Relaxed structures: Pm-3m HoMg(110) on Fm-3m Al(111)

7 cells of HoMg(110) on 20 of Al(111), with [2-21] along [01-1]; the film is strained by −0.1% and −2.1% in the plane and +1.0% along its normal. The learned potential PET-MAD placed the film on the substrate, for up to three pairs of terminations. DFT then relaxed up to 6 Å on each side of the interface, with the rest of the substrate held and the rest of the film rigid, and the same atoms of each slab alone.

The interface (120 Al, 35 Ho and 35 Mg atoms), relaxed in r2SCAN+rVV10:
190
Lattice="-5.6254 -9.7434 0 11.2508 -4.8717 0 0 0 38.4" pbc="T T F"
Al 4.217 -13.812 6.722
Al -0.002 -11.376 6.722
Al 2.811 -11.376 6.722
Al 5.624 -11.376 6.722
Al -4.221 -8.941 6.722
Al -1.408 -8.941 6.722
Al 1.405 -8.941 6.722
Al 4.217 -8.941 6.722
Al 7.03 -8.941 6.722
Al -2.814 -6.505 6.722
Al -0.002 -6.505 6.722
Al 2.811 -6.505 6.722
Al 5.624 -6.505 6.722
Al 8.436 -6.505 6.722
Al -1.408 -4.069 6.722
Al 1.405 -4.069 6.722
Al 4.217 -4.069 6.722
Al 7.03 -4.069 6.722
Al -0.002 -1.633 6.722
Al 2.811 -1.633 6.722
Al 2.814 -12.995 9.041
Al 5.627 -12.995 9.041
Al -1.405 -10.559 9.041
Al 1.408 -10.559 9.041
Al 4.221 -10.559 9.041
Al 7.033 -10.559 9.041
Al -2.811 -8.124 9.041
Al 0.002 -8.124 9.041
Al 2.814 -8.124 9.041
Al 5.627 -8.124 9.041
Al 8.44 -8.124 9.041
Al -1.405 -5.688 9.041
Al 1.408 -5.688 9.041
Al 4.221 -5.688 9.041
Al 7.033 -5.688 9.041
Al 9.846 -5.688 9.041
Al 0.002 -3.252 9.041
Al 2.814 -3.252 9.041
Al 5.627 -3.252 9.041
Al 1.408 -0.816 9.041
Al 1.406 -12.179 11.337
Al 4.219 -12.179 11.337
Al -2.813 -9.743 11.337
Al 0 -9.743 11.337
Al 2.813 -9.743 11.337
Al 5.625 -9.743 11.337
Al -4.219 -7.308 11.337
Al -1.406 -7.308 11.337
Al 1.406 -7.308 11.337
Al 4.219 -7.308 11.337
Al 7.032 -7.308 11.337
Al -2.813 -4.872 11.337
Al 0 -4.872 11.337
Al 2.813 -4.872 11.337
Al 5.625 -4.872 11.337
Al 8.438 -4.872 11.337
Al -1.406 -2.436 11.337
Al 1.406 -2.436 11.337
Al 4.219 -2.436 11.337
Al 0 0 11.337
Al 4.219 -13.803 13.634
Al 0 -11.367 13.634
Al 2.813 -11.367 13.634
Al 5.625 -11.367 13.634
Al -4.219 -8.931 13.634
Al -1.406 -8.931 13.634
Al 1.406 -8.931 13.634
Al 4.219 -8.931 13.634
Al 7.032 -8.931 13.634
Al -2.813 -6.496 13.634
Al 0 -6.496 13.634
Al 2.813 -6.496 13.634
Al 5.625 -6.496 13.634
Al 8.438 -6.496 13.634
Al -1.406 -4.06 13.634
Al 1.406 -4.06 13.634
Al 4.219 -4.06 13.634
Al 7.032 -4.06 13.634
Al 0 -1.624 13.634
Al 2.813 -1.624 13.634
Al 2.831 -3.181 15.841
Al 8.436 -8.107 15.947
Al 4.245 -5.77 15.853
Al 1.347 -5.703 15.86
Al 7.017 -5.719 15.948
Al 0.028 -3.214 15.92
Al 2.8 -13.001 15.972
Al 5.625 -12.987 16.005
Al 1.391 -10.571 16.012
Al 4.196 -10.563 16.05
Al 7.02 -10.546 15.953
Al 2.749 -8.152 16.017
Al 5.6 -8.173 15.981
Al -2.804 -8.098 16.009
Al -0.019 -8.12 16.014
Al -1.408 -5.657 15.953
Al 9.877 -5.674 15.974
Al 5.614 -3.282 16.014
Al 1.434 -0.767 16.012
Al -1.392 -10.557 16.088
Al 2.841 -4.854 17.809
Al 7.001 -7.389 18.24
Al 5.502 -5.141 18.243
Al 8.377 -5.014 18.197
Al -2.702 -4.756 18.205
Al 0.172 -4.622 18.23
Al -1.321 -2.368 18.232
Al 1.709 -2.394 18.241
Al 1.491 -12.401 18.324
Al 4.234 -12.241 18.313
Al 7.033 -12.142 18.285
Al 3.955 -7.333 18.263
Al -1.472 -7.114 18.295
Al 2.753 -9.805 18.428
Al -2.76 -9.651 18.449
Al -0.016 -9.735 18.407
Al 5.619 -9.721 18.397
Al 1.229 -7.125 18.364
Al 0.008 -0.024 18.413
Al 4.442 -2.619 18.468
Ho 2.797 -4.858 20.605
Mg 8.446 -7.296 20.73
Mg 4.334 -10.7 20.823
Ho 7.513 -10.493 20.83
Mg -4.373 -8.762 20.825
Mg 2.159 -8.061 20.837
Ho 5.332 -7.606 20.826
Mg -0.543 -5.285 20.79
Mg 6.103 -4.407 20.82
Ho 0.313 -2.124 20.832
Ho 1.123 -11.045 20.914
Ho -1.141 -8.393 20.935
Ho 9.296 -4.108 20.854
Mg 3.462 -1.642 20.868
Mg 3.995 -6.226 23.435
Mg 1.615 -3.476 23.448
Mg 2.387 -12.501 23.507
Ho 5.608 -12.164 23.487
Ho -3.223 -10.059 23.548
Ho 3.201 -9.378 23.539
Mg 6.411 -9.033 23.519
Mg -2.424 -6.94 23.505
Ho 0.804 -6.601 23.473
Ho 7.246 -5.897 23.479
Mg 10.449 -5.559 23.514
Ho -1.637 -3.817 23.477
Ho 4.794 -3.103 23.487
Mg -0.008 -9.729 23.587
Ho 1.196 -11.117 26.174
Mg 4.41 -10.769 26.174
Ho 7.625 -10.421 26.174
Mg -4.43 -8.681 26.174
Ho -1.215 -8.333 26.174
Mg 1.999 -7.985 26.174
Ho 5.214 -7.637 26.174
Mg 8.428 -7.289 26.174
Mg -0.412 -5.201 26.174
Ho 2.803 -4.853 26.174
Mg 6.017 -4.505 26.174
Ho 9.232 -4.157 26.174
Ho 0.392 -2.069 26.174
Mg 3.606 -1.721 26.174
Mg 2.404 -12.504 28.832
Mg -0.007 -9.72 28.832
Mg 6.422 -9.024 28.832
Mg -2.418 -6.937 28.832
Mg 4.011 -6.241 28.832
Mg 10.44 -5.545 28.832
Mg 1.6 -3.457 28.832
Ho 5.613 -12.159 28.935
Ho -3.226 -10.071 28.935
Ho 3.203 -9.375 28.935
Ho 0.792 -6.591 28.935
Ho 7.221 -5.895 28.935
Ho -1.619 -3.808 28.935
Ho 4.81 -3.111 28.935
Ho 1.193 -11.114 31.473
Ho 7.622 -10.418 31.473
Ho -1.218 -8.33 31.473
Ho 5.211 -7.634 31.473
Ho 2.8 -4.85 31.473
Ho 9.229 -4.154 31.473
Ho 0.389 -2.066 31.473
Mg 4.408 -10.763 31.654
Mg -4.432 -8.675 31.654
Mg 1.997 -7.979 31.654
Mg 8.426 -7.283 31.654
Mg -0.414 -5.195 31.654
Mg 6.016 -4.499 31.654
Mg 3.605 -1.715 31.654

The strained slab of Pm-3m HoMg(110) alone (35 Ho and 35 Mg atoms), relaxed in r2SCAN+rVV10:
70
Lattice="-5.6254 -9.7434 0 11.2508 -4.8717 0 0 0 24" pbc="T T F"
Mg 4.413 -10.763 6.47
Mg -4.427 -8.676 6.47
Mg 2.002 -7.979 6.47
Mg 8.431 -7.284 6.47
Mg -0.409 -5.196 6.47
Mg 6.02 -4.5 6.47
Mg 3.609 -1.716 6.47
Ho 1.198 -11.111 6.846
Ho 7.627 -10.415 6.846
Ho -1.213 -8.327 6.846
Ho 5.216 -7.631 6.846
Ho 2.805 -4.848 6.846
Ho 9.235 -4.152 6.846
Ho 0.395 -2.064 6.846
Ho 5.618 -12.155 9.2
Ho -3.222 -10.067 9.2
Ho 3.207 -9.371 9.2
Ho 0.796 -6.588 9.2
Ho 7.225 -5.892 9.2
Ho -1.615 -3.804 9.2
Ho 4.815 -3.108 9.2
Mg 2.404 -12.503 9.418
Mg -0.007 -9.72 9.418
Mg 6.422 -9.024 9.418
Mg -2.418 -6.936 9.418
Mg 4.011 -6.24 9.418
Mg 10.44 -5.544 9.418
Mg 1.6 -3.456 9.418
Ho 1.197 -11.113 12.004
Mg 4.412 -10.765 12.004
Ho 7.626 -10.417 12.004
Mg -4.428 -8.677 12.004
Ho -1.214 -8.329 12.004
Mg 2.001 -7.981 12.004
Ho 5.215 -7.633 12.004
Mg 8.43 -7.285 12.004
Mg -0.41 -5.197 12.004
Ho 2.805 -4.849 12.004
Mg 6.019 -4.501 12.004
Ho 9.234 -4.153 12.004
Ho 0.394 -2.065 12.004
Mg 3.608 -1.717 12.004
Mg 2.405 -12.5 14.661
Mg -0.006 -9.717 14.661
Mg 6.423 -9.021 14.661
Mg -2.417 -6.933 14.661
Mg 4.013 -6.237 14.661
Mg 10.441 -5.541 14.661
Mg 1.602 -3.453 14.661
Ho 5.615 -12.155 14.764
Ho -3.225 -10.067 14.764
Ho 3.204 -9.371 14.764
Ho 0.793 -6.587 14.764
Ho 7.222 -5.891 14.764
Ho -1.618 -3.804 14.764
Ho 4.811 -3.108 14.764
Ho 1.195 -11.11 17.302
Ho 7.624 -10.414 17.302
Ho -1.216 -8.326 17.302
Ho 5.213 -7.63 17.302
Ho 2.802 -4.846 17.302
Ho 9.231 -4.15 17.302
Ho 0.391 -2.062 17.302
Mg 4.41 -10.759 17.483
Mg -4.43 -8.671 17.483
Mg 1.999 -7.975 17.483
Mg 8.428 -7.279 17.483
Mg -0.412 -5.191 17.483
Mg 6.017 -4.495 17.483
Mg 3.606 -1.711 17.483
